Relaxed structures from a DFT study of Cl on Si's site in Si (Fd-3m)

They can include metastable forms and reference structures, such as a clean host or a free molecule. Learned potentials proposed many of the starting structures, and made any amorphous part.

A periodic cell (ClSi511, charge +2, net moment 1 μB), relaxed in r2SCAN:
512
Lattice="21.777 0 0 0 0 21.777 0 -21.777 0" pbc="T T T"
Si 2.72 -19.051 0.008
Si 8.169 -19.054 0.003
Si 13.609 -19.053 0
Si 19.049 -19.05 0.005
Si 5.444 -16.33 0.003
Si 10.889 -16.331 0
Si 16.33 -16.33 0.001
Si 21.772 -16.327 0.005
Si 2.72 -13.606 0.003
Si 8.167 -13.61 0
Si 13.61 -13.609 0.001
Si 19.052 -13.608 0.001
Si -0.002 -10.887 0
Si 5.445 -10.889 0
Si 10.889 -10.889 0.001
Si 16.332 -10.888 0.001
Si 2.723 -8.17 0.003
Si 8.169 -8.169 0.001
Si 13.611 -8.167 0.001
Si 19.053 -8.167 0.001
Si -0.001 -5.447 0.004
Si 5.448 -5.45 0.005
Si 10.891 -5.446 0.001
Si 16.332 -5.445 0.001
Si 2.723 -2.726 0.008
Si 8.172 -2.726 0.005
Si 13.611 -2.723 0
Si 19.052 -2.722 0.004
Si 5.448 -0.001 0.008
Si 10.892 -0.001 0.003
Si 16.328 0.002 0.003
Si 21.773 0.002 0.008
Si 1.359 -20.415 1.365
Si 6.808 -20.415 1.364
Si 12.251 -20.415 1.362
Si 17.69 -20.415 1.363
Si 4.084 -17.69 1.364
Si 9.529 -17.692 1.362
Si 14.969 -17.692 1.361
Si 20.412 -17.691 1.363
Si 1.36 -14.968 1.363
Si 6.807 -14.969 1.362
Si 12.249 -14.97 1.361
Si 17.691 -14.969 1.361
Si 4.084 -12.248 1.362
Si 9.528 -12.249 1.361
Si 14.971 -12.249 1.361
Si 20.414 -12.248 1.361
Si 1.36 -9.529 1.362
Si 6.807 -9.529 1.361
Si 12.25 -9.528 1.361
Si 17.692 -9.527 1.362
Si 4.084 -6.809 1.363
Si 9.529 -6.807 1.361
Si 14.971 -6.806 1.362
Si 20.413 -6.807 1.363
Si 1.359 -4.087 1.364
Si 6.808 -4.086 1.363
Si 12.251 -4.085 1.361
Si 17.691 -4.085 1.363
Si 4.084 -1.362 1.365
Si 9.531 -1.362 1.363
Si 14.97 -1.362 1.362
Si 20.412 -1.362 1.364
Si 5.446 -19.052 2.721
Si 10.89 -19.053 2.721
Si 16.329 -19.053 2.722
Si 21.774 -19.052 2.722
Si 2.722 -16.329 2.722
Si 8.168 -16.33 2.721
Si 13.61 -16.331 2.722
Si 19.052 -16.329 2.722
Si -0.002 -13.607 2.722
Si 5.445 -13.608 2.721
Si 10.889 -13.61 2.722
Si 16.331 -13.609 2.722
Si 2.722 -10.888 2.721
Si 8.167 -10.889 2.722
Si 13.61 -10.888 2.722
Si 19.053 -10.888 2.722
Si -0.001 -8.168 2.722
Si 5.446 -8.169 2.722
Si 10.89 -8.167 2.722
Si 16.332 -8.167 2.722
Si 2.722 -5.448 2.722
Si 8.169 -5.447 2.722
Si 13.611 -5.445 2.722
Si 19.053 -5.446 2.722
Si 5.446 -2.724 2.722
Si 10.892 -2.723 2.722
Si 16.331 -2.723 2.722
Si 21.775 -2.724 2.722
Si 2.722 0 2.722
Si 8.17 0 2.722
Si 13.61 0 2.721
Si 19.051 0.001 2.722
Si 4.084 -20.415 4.079
Si 9.53 -20.415 4.081
Si 14.968 -20.414 4.082
Si 20.412 -20.414 4.08
Si 1.359 -17.69 4.079
Si 6.807 -17.691 4.081
Si 12.249 -17.692 4.083
Si 17.69 -17.691 4.081
Si 4.083 -14.968 4.081
Si 9.528 -14.97 4.083
Si 14.97 -14.97 4.083
Si 20.413 -14.968 4.081
Si 1.359 -12.246 4.082
Si 6.806 -12.249 4.083
Si 12.249 -12.249 4.083
Si 17.692 -12.248 4.083
Si 4.084 -9.53 4.082
Si 9.529 -9.528 4.083
Si 14.971 -9.528 4.083
Si 20.414 -9.527 4.083
Si 1.36 -6.808 4.082
Si 6.808 -6.809 4.081
Si 12.25 -6.807 4.083
Si 17.692 -6.806 4.083
Si 4.085 -4.087 4.08
Si 9.531 -4.086 4.081
Si 14.971 -4.084 4.083
Si 20.413 -4.085 4.081
Si 1.36 -1.362 4.079
Si 6.809 -1.363 4.079
Si 12.252 -1.362 4.082
Si 17.69 -1.361 4.082
Si 2.723 -19.051 5.436
Si 8.171 -19.051 5.439
Si 13.609 -19.053 5.443
Si 19.051 -19.053 5.439
Si -0.001 -16.329 5.439
Si 5.447 -16.328 5.439
Si 10.889 -16.331 5.443
Si 16.331 -16.331 5.444
Si 2.723 -13.605 5.44
Si 8.168 -13.609 5.443
Si 13.61 -13.609 5.444
Si 19.053 -13.608 5.444
Si -0.001 -10.887 5.444
Si 5.445 -10.889 5.443
Si 10.889 -10.888 5.444
Si 16.332 -10.888 5.444
Si 2.721 -8.171 5.44
Si 8.168 -8.168 5.444
Si 13.611 -8.167 5.444
Si 19.053 -8.167 5.443
Si 5.445 -5.448 5.439
Si 10.89 -5.445 5.444
Si 16.332 -5.445 5.443
Si 21.773 -5.448 5.44
Si 2.721 -2.726 5.436
Si 8.17 -2.723 5.439
Si 13.612 -2.723 5.444
Si 19.05 -2.725 5.44
Si 5.448 0.002 5.436
Si 10.893 0.002 5.44
Si 16.328 -0.001 5.44
Si 21.773 -0.001 5.436
Si 1.357 -20.412 6.79
Si 6.81 -20.416 6.795
Si 12.25 -20.415 6.805
Si 17.684 -20.41 6.796
Si 4.083 -17.689 6.795
Si 9.529 -17.692 6.804
Si 14.968 -17.691 6.804
Si 20.41 -17.688 6.797
Si 1.356 -14.962 6.796
Si 6.806 -14.97 6.804
Si 12.249 -14.97 6.804
Si 17.691 -14.969 6.804
Si 4.083 -12.249 6.805
Si 9.528 -12.25 6.804
Si 14.971 -12.249 6.805
Si 20.413 -12.246 6.804
Si 1.36 -9.528 6.805
Si 6.807 -9.53 6.804
Si 12.25 -9.528 6.805
Si 17.692 -9.527 6.805
Si 4.088 -6.814 6.796
Si 9.529 -6.807 6.804
Si 14.972 -6.806 6.805
Si 20.415 -6.806 6.804
Si 1.361 -4.088 6.796
Si 6.811 -4.089 6.797
Si 12.252 -4.085 6.804
Si 17.692 -4.084 6.804
Si 4.087 -1.365 6.79
Si 9.536 -1.366 6.796
Si 14.971 -1.361 6.805
Si 20.411 -1.361 6.796
Si 8.181 -21.771 8.15
Si 2.728 -16.317 8.15
Si 2.716 -5.459 8.15
Si 2.722 0 8.14
Si 19.04 -0.005 8.15
Si -0.002 -19.053 8.152
Si 10.89 -19.052 8.164
Si 16.328 -19.054 8.164
Si 5.453 -19.046 8.151
Si 8.169 -16.33 8.163
Si 13.609 -16.331 8.166
Si 19.053 -16.331 8.165
Si -0.001 -13.606 8.164
Si 5.447 -13.608 8.164
Si 10.889 -13.61 8.165
Si 16.331 -13.609 8.166
Si 2.722 -10.888 8.164
Si 8.168 -10.89 8.166
Si 13.61 -10.888 8.166
Si 19.053 -10.886 8.166
Si 5.445 -8.17 8.164
Si 10.89 -8.167 8.166
Si 16.332 -8.166 8.165
Si 21.774 -8.168 8.165
Si 8.168 -5.445 8.165
Si 13.612 -5.445 8.166
Si 19.052 -5.446 8.164
Si 5.446 -2.724 8.152
Si 10.893 -2.723 8.164
Si 16.331 -2.724 8.165
Si 21.769 -2.73 8.151
Si 13.61 0 8.164
Si 4.083 -20.416 9.492
Si 9.532 -20.417 9.525
Si 14.969 -20.414 9.526
Si 20.393 -20.401 9.5
Si 1.346 -17.67 9.5
Si 6.807 -17.692 9.524
Si 12.249 -17.692 9.527
Si 17.687 -17.689 9.523
Si 4.082 -14.966 9.525
Si 9.528 -14.971 9.527
Si 14.969 -14.969 9.526
Si 20.411 -14.965 9.523
Si 1.359 -12.246 9.525
Si 6.806 -12.249 9.527
Si 12.249 -12.249 9.526
Si 17.691 -12.247 9.526
Si 4.084 -9.53 9.526
Si 9.529 -9.53 9.526
Si 14.971 -9.527 9.527
Si 20.414 -9.527 9.527
Si 1.362 -6.81 9.525
Si 6.809 -6.812 9.523
Si 12.252 -6.807 9.526
Si 17.693 -6.806 9.527
Si 4.098 -4.106 9.5
Si 9.534 -4.087 9.523
Si 14.972 -4.084 9.527
Si 20.414 -4.084 9.524
Si 1.361 -1.36 9.493
Si 6.828 -1.376 9.5
Si 12.252 -1.362 9.525
Si 17.689 -1.36 9.525
Si 5.478 -21.744 10.846
Si 2.755 -19.021 10.846
Si 2.689 -2.756 10.846
Si 21.742 -0.032 10.846
Si 13.61 -19.053 10.887
Si 19.045 -19.053 10.887
Si 8.172 -19.049 10.882
Si -0.001 -16.323 10.887
Si 5.449 -16.326 10.882
Si 10.889 -16.331 10.887
Si 16.328 -16.33 10.888
Si 2.722 -13.605 10.886
Si 8.168 -13.61 10.887
Si 13.609 -13.609 10.889
Si 19.052 -13.606 10.888
Si -0.002 -10.887 10.887
Si 5.445 -10.889 10.887
Si 10.889 -10.89 10.888
Si 16.332 -10.887 10.889
Si 2.721 -8.171 10.886
Si 8.169 -8.17 10.888
Si 13.612 -8.167 10.889
Si 19.053 -8.166 10.888
Si 5.445 -5.453 10.887
Si 10.893 -5.446 10.888
Si 16.333 -5.445 10.888
Si 21.772 -5.449 10.882
Si 8.176 -2.723 10.887
Si 13.611 -2.723 10.887
Si 19.049 -2.727 10.882
Si 10.894 0.001 10.886
Si 16.327 0 10.886
Si 1.12 -20.175 12.004
Si 4.324 -1.602 12.004
Si 6.827 -20.423 12.25
Si 12.251 -20.415 12.249
Si 17.682 -20.411 12.247
Si 4.076 -17.671 12.25
Si 9.53 -17.694 12.25
Si 14.968 -17.691 12.249
Si 20.39 -17.668 12.236
Si 1.356 -14.96 12.246
Si 6.805 -14.969 12.25
Si 12.248 -14.971 12.25
Si 17.684 -14.962 12.245
Si 9.528 -12.25 12.25
Si 4.083 -12.247 12.249
Si 14.969 -12.247 12.248
Si 20.413 -12.246 12.249
Si 1.36 -9.529 12.249
Si 6.808 -9.53 12.249
Si 12.252 -9.529 12.248
Si 17.693 -9.526 12.25
Si 4.087 -6.816 12.247
Si 9.537 -6.815 12.245
Si 14.972 -6.806 12.25
Si 6.831 -4.109 12.236
Si 12.253 -4.086 12.249
Si 9.539 -1.365 12.246
Si 14.969 -1.361 12.249
Si 20.416 -6.807 12.25
Si 1.368 -4.104 12.251
Si 17.691 -4.083 12.25
Si 20.394 -1.354 12.251
Si 19.035 -21.774 13.611
Si 5.44 -19.059 13.577
Si 10.892 -19.053 13.609
Si 16.326 -19.051 13.612
Si 21.738 -19.016 13.64
Si 2.719 -16.313 13.611
Si 8.16 -16.338 13.606
Si 13.609 -16.33 13.611
Si 19.038 -16.315 13.617
Si 5.446 -13.606 13.609
Si 10.885 -13.614 13.61
Si 16.327 -13.605 13.612
Si 21.773 -13.604 13.612
Si 2.722 -10.888 13.611
Si 8.168 -10.889 13.611
Si 13.61 -10.888 13.612
Si 19.053 -10.887 13.611
Si -0.002 -8.17 13.61
Si 5.448 -8.172 13.612
Si 10.893 -8.171 13.612
Si 16.336 -8.163 13.611
Si 2.724 -5.463 13.611
Si 8.183 -5.461 13.617
Si 13.612 -5.446 13.611
Si 19.061 -5.438 13.607
Si 5.482 -2.761 13.64
Si 0.004 -2.718 13.58
Si 10.894 -2.725 13.612
Si 16.328 -2.723 13.61
Si 8.185 -0.002 13.611
Si 13.61 0 13.611
Cl 2.701 -0.019 13.945
Si 9.537 -20.414 14.975
Si 14.968 -20.415 14.972
Si 20.39 -20.415 14.972
Si 1.359 -17.668 14.971
Si 6.798 -17.7 14.984
Si 12.25 -17.692 14.973
Si 17.686 -17.689 14.972
Si 4.084 -14.961 14.975
Si 9.522 -14.976 14.974
Si 14.969 -14.97 14.972
Si 20.411 -14.963 14.972
Si 12.247 -12.251 14.972
Si 1.36 -12.246 14.972
Si 6.806 -12.248 14.973
Si 17.691 -12.247 14.972
Si 4.084 -9.53 14.972
Si 9.529 -9.53 14.972
Si 14.973 -9.526 14.972
Si 20.414 -9.528 14.973
Si 1.359 -6.815 14.975
Si 6.809 -6.813 14.972
Si 12.251 -6.807 14.972
Si 17.698 -6.8 14.974
Si 4.083 -4.108 14.972
Si 9.535 -4.088 14.972
Si 14.97 -4.085 14.973
Si 20.422 -4.076 14.984
Si 6.83 -1.362 14.971
Si 12.252 -1.362 14.972
Si 17.683 -1.363 14.975
Si 4.216 -20.283 15.162
Si 1.24 -1.482 15.151
Si 16.327 -21.775 16.336
Si 8.172 -19.058 16.334
Si 13.61 -19.053 16.334
Si 19.044 -19.046 16.341
Si 5.441 -16.326 16.334
Si 10.889 -16.332 16.333
Si 16.328 -16.329 16.336
Si 21.768 -16.322 16.34
Si 2.72 -13.605 16.335
Si 8.166 -13.61 16.333
Si 13.609 -13.609 16.334
Si 19.051 -13.606 16.336
Si -0.002 -10.887 16.334
Si 5.445 -10.889 16.334
Si 10.889 -10.889 16.334
Si 16.331 -10.887 16.334
Si 2.724 -8.171 16.336
Si 8.17 -8.17 16.336
Si 13.611 -8.167 16.334
Si 19.054 -8.167 16.333
Si 0.002 -5.45 16.335
Si 5.453 -5.455 16.341
Si 10.893 -5.448 16.336
Si 16.332 -5.445 16.333
Si 8.177 -2.731 16.34
Si 13.611 -2.723 16.334
Si 19.048 -2.719 16.335
Si 10.894 -0.002 16.335
Si 21.738 -21.741 16.378
Si 2.684 -19.017 16.379
Si 2.757 -2.76 16.378
Si 5.482 -0.038 16.379
Si 1.357 -20.414 17.732
Si 6.826 -20.405 17.718
Si 12.251 -20.415 17.696
Si 17.687 -20.415 17.698
Si 4.093 -17.673 17.718
Si 9.53 -17.691 17.696
Si 14.969 -17.692 17.695
Si 20.411 -17.69 17.698
Si 1.36 -14.965 17.697
Si 6.808 -14.969 17.696
Si 12.249 -14.97 17.694
Si 17.691 -14.969 17.695
Si 4.084 -12.247 17.696
Si 9.528 -12.25 17.694
Si 14.97 -12.248 17.694
Si 20.414 -12.247 17.695
Si 1.36 -9.529 17.696
Si 6.807 -9.53 17.695
Si 12.25 -9.528 17.694
Si 17.692 -9.527 17.695
Si 4.084 -6.812 17.697
Si 9.53 -6.808 17.695
Si 14.972 -6.807 17.695
Si 20.412 -6.808 17.697
Si 1.35 -4.104 17.718
Si 6.809 -4.087 17.698
Si 12.252 -4.085 17.695
Si 17.691 -4.086 17.697
Si 4.085 -1.365 17.732
Si 9.534 -1.362 17.697
Si 14.969 -1.362 17.696
Si 20.395 -1.371 17.718
Si 19.042 -21.77 19.069
Si 5.445 -19.054 19.067
Si 10.89 -19.055 19.056
Si 16.329 -19.051 19.058
Si 21.765 -19.043 19.072
Si 2.714 -16.32 19.069
Si 8.167 -16.332 19.056
Si 13.609 -16.331 19.056
Si 19.05 -16.328 19.059
Si 5.444 -13.609 19.056
Si 10.888 -13.61 19.055
Si 16.33 -13.608 19.056
Si 21.773 -13.607 19.058
Si 2.722 -10.888 19.057
Si 8.168 -10.89 19.056
Si 13.61 -10.888 19.056
Si 19.053 -10.887 19.056
Si 0 -8.168 19.056
Si 5.447 -8.17 19.058
Si 10.89 -8.168 19.056
Si 16.332 -8.167 19.056
Si 2.729 -5.456 19.069
Si 8.171 -5.448 19.059
Si 13.612 -5.446 19.056
Si 19.054 -5.445 19.057
Si -0.002 -2.723 19.067
Si 5.455 -2.734 19.072
Si 10.892 -2.725 19.058
Si 16.331 -2.722 19.056
Si 2.722 0 19.081
Si 8.179 -0.007 19.069
Si 13.61 0 19.057
Si 4.086 -20.412 20.431
Si 9.534 -20.413 20.423
Si 14.97 -20.415 20.417
Si 20.41 -20.415 20.427
Si 1.359 -17.688 20.427
Si 6.809 -17.69 20.422
Si 12.249 -17.692 20.416
Si 17.69 -17.692 20.418
Si 4.086 -14.965 20.423
Si 9.528 -14.97 20.417
Si 14.97 -14.97 20.416
Si 20.413 -14.969 20.418
Si 1.36 -12.248 20.417
Si 6.806 -12.25 20.416
Si 12.249 -12.249 20.417
Si 17.692 -12.248 20.416
Si 4.083 -9.529 20.417
Si 9.529 -9.529 20.416
Si 14.971 -9.528 20.417
Si 20.414 -9.527 20.417
Si 1.358 -6.812 20.423
Si 6.807 -6.808 20.418
Si 12.251 -6.807 20.416
Si 17.692 -6.807 20.417
Si 4.084 -4.089 20.427
Si 9.53 -4.085 20.418
Si 14.971 -4.085 20.417
Si 20.411 -4.087 20.423
Si 1.357 -1.365 20.431
Si 6.81 -1.362 20.427
Si 12.251 -1.362 20.417
Si 17.687 -1.364 20.423
